Relaxed crystal structures

GdBiO3 (P63/mmc), relaxed in r2SCAN:
{"group": "P6_3/mmc", "cell": {"a": 3.831, "c": 13.126}, "sites": [["Gd", "2a", 0, 0, 0], ["Bi", "2c", "1/3", "2/3", 0.25], ["O", "2b", 0, 0, 0.25], ["O", "4f", "1/3", "2/3", 0.0726]]}

GdSbO3 (Pnma), relaxed in r2SCAN:
{"group": "Pnma", "cell": {"a": 6.364, "b": 12.746, "c": 3.793}, "sites": [["Gd", "4a", 0, 0, 0], ["Sb", "4c", 0.3313, 0.25, 0.9415], ["O", "4c", 0.0643, 0.25, 0.2145], ["O", "8d", 0.3341, 0.0782, -0.0008]]}

GdBiO3 (P63/mmc), relaxed in r2SCAN:
{"group": "P6_3/mmc", "cell": {"a": 3.807, "c": 13.361}, "sites": [["Bi", "2a", 0, 0, 0], ["Gd", "2c", "1/3", "2/3", 0.25], ["O", "2b", 0, 0, 0.25], ["O", "4f", "1/3", "2/3", 0.0789]]}

GdAsO3 (P63/mmc), relaxed in r2SCAN:
{"group": "P6_3/mmc", "cell": {"a": 3.688, "c": 12.048}, "sites": [["Gd", "2a", 0, 0, 0], ["As", "2c", "1/3", "2/3", 0.25], ["O", "2b", 0, 0, 0.25], ["O", "4f", "1/3", "2/3", 0.0811]]}

GdAsO3 (P63/mmc), relaxed in HSE06:
{"group": "P6_3/mmc", "cell": {"a": 3.673, "c": 12.112}, "sites": [["Gd", "2a", 0, 0, 0], ["As", "2c", "1/3", "2/3", 0.25], ["O", "2b", 0, 0, 0.25], ["O", "4f", "1/3", "2/3", 0.0818]]}

GdBiO3 (P63cm), relaxed in r2SCAN:
{"group": "P6_3cm", "cell": {"a": 6.603, "c": 13}, "sites": [["Gd", "2a", 0, 0, 0.272], ["Gd", "4b", "1/3", "2/3", 0.2417], ["Bi", "6c", 0.3332, 0, 0.0061], ["O", "6c", 0.301, 0, 0.1832], ["O", "6c", 0.6271, 0, 0.3307], ["O", "2a", 0, 0, 0.4624], ["O", "4b", "1/3", "2/3", 0.0444]]}

GdBiO3 (Cc), relaxed in r2SCAN:
{"group": "Cc", "cell": {"a": 11.385, "b": 6.541, "c": 12.945, "beta": 88.71}, "sites": [["Gd", "4a", 0, -0.035, 0.272], ["Gd", "4a", 0.3333, -0.031, 0.2403], ["Gd", "4a", 0.6714, -0.0329, 0.2398], ["Bi", "4a", 0.0004, 0.3673, 0.0033], ["Bi", "4a", 0.1557, 0.8121, 0.009], ["Bi", "4a", 0.8548, 0.8213, 0.0007], ["O", "4a", 0.0064, 0.2748, 0.1752], ["O", "4a", 0.1521, 0.8134, 0.1876], ["O", "4a", 0.855, 0.8105, 0.182], ["O", "4a", -0.0013, 0.5904, 0.3295], ["O", "4a", 0.3175, 0.6525, 0.3314], ["O", "4a", 0.6852, 0.6574, 0.3352], ["O", "4a", 0.9874, 0.0625, 0.9594], ["O", "4a", 0.3148, 0.9489, 0.0433], ["O", "4a", 0.7064, -0.0101, 0.0417]]}

GdBiO3 (P21/m), relaxed in r2SCAN:
{"group": "P2_1/m", "cell": {"a": 5.968, "b": 3.729, "c": 6.755, "beta": 90.41}, "sites": [["Gd", "2e", 0.2362, 0.25, 0.0797], ["Bi", "2e", 0.7455, 0.25, 0.4059], ["O", "2e", 0.6269, 0.25, 0.1054], ["O", "2e", 0.9795, 0.25, 0.8138], ["O", "2e", 0.363, 0.25, 0.4283]]}

GdSbO3 (P21/m), relaxed in r2SCAN:
{"group": "P2_1/m", "cell": {"a": 6.156, "b": 3.781, "c": 7.22, "beta": 109.42}, "sites": [["Gd", "2e", 0.2729, 0.25, 0.0249], ["Sb", "2e", 0.7505, 0.25, 0.5395], ["O", "2e", 0.656, 0.25, 0.1291], ["O", "2e", 0.8677, 0.25, 0.831], ["O", "2e", 0.3827, 0.25, 0.416]]}

GdAsO3 (Cm), relaxed in r2SCAN:
{"group": "Cm", "cell": {"a": 6.525, "b": 11.024, "c": 6.355, "beta": 95.16}, "sites": [["Gd", "2a", 0, 0, 0], ["Gd", "4b", 0.0011, 0.3322, 0.9465], ["As", "2a", 0.6018, 0, 0.5022], ["As", "4b", 0.1553, 0.1527, 0.4877], ["O", "2a", 0.0725, 0, 0.4055], ["O", "2a", 0.3543, 0, 0.0628], ["O", "2a", 0.7018, 0, 0.764], ["O", "4b", 0.1094, 0.1548, 0.7523], ["O", "4b", 0.3316, 0.3243, 0.0734], ["O", "4b", 0.4291, 0.1234, 0.5554]]}

GdBiO3 (P31m), relaxed in r2SCAN:
{"group": "P31m", "cell": {"a": 6.57, "c": 6.084}, "sites": [["Gd", "1a", 0, 0, 0], ["Gd", "2b", "1/3", "2/3", 0.0535], ["Bi", "3c", 0.3394, 0, 0.5482], ["O", "1a", 0, 0, 0.5697], ["O", "2b", "1/3", "2/3", 0.445], ["O", "3c", 0.3052, 0, 0.1942], ["O", "3c", 0.6434, 0, 0.869]]}
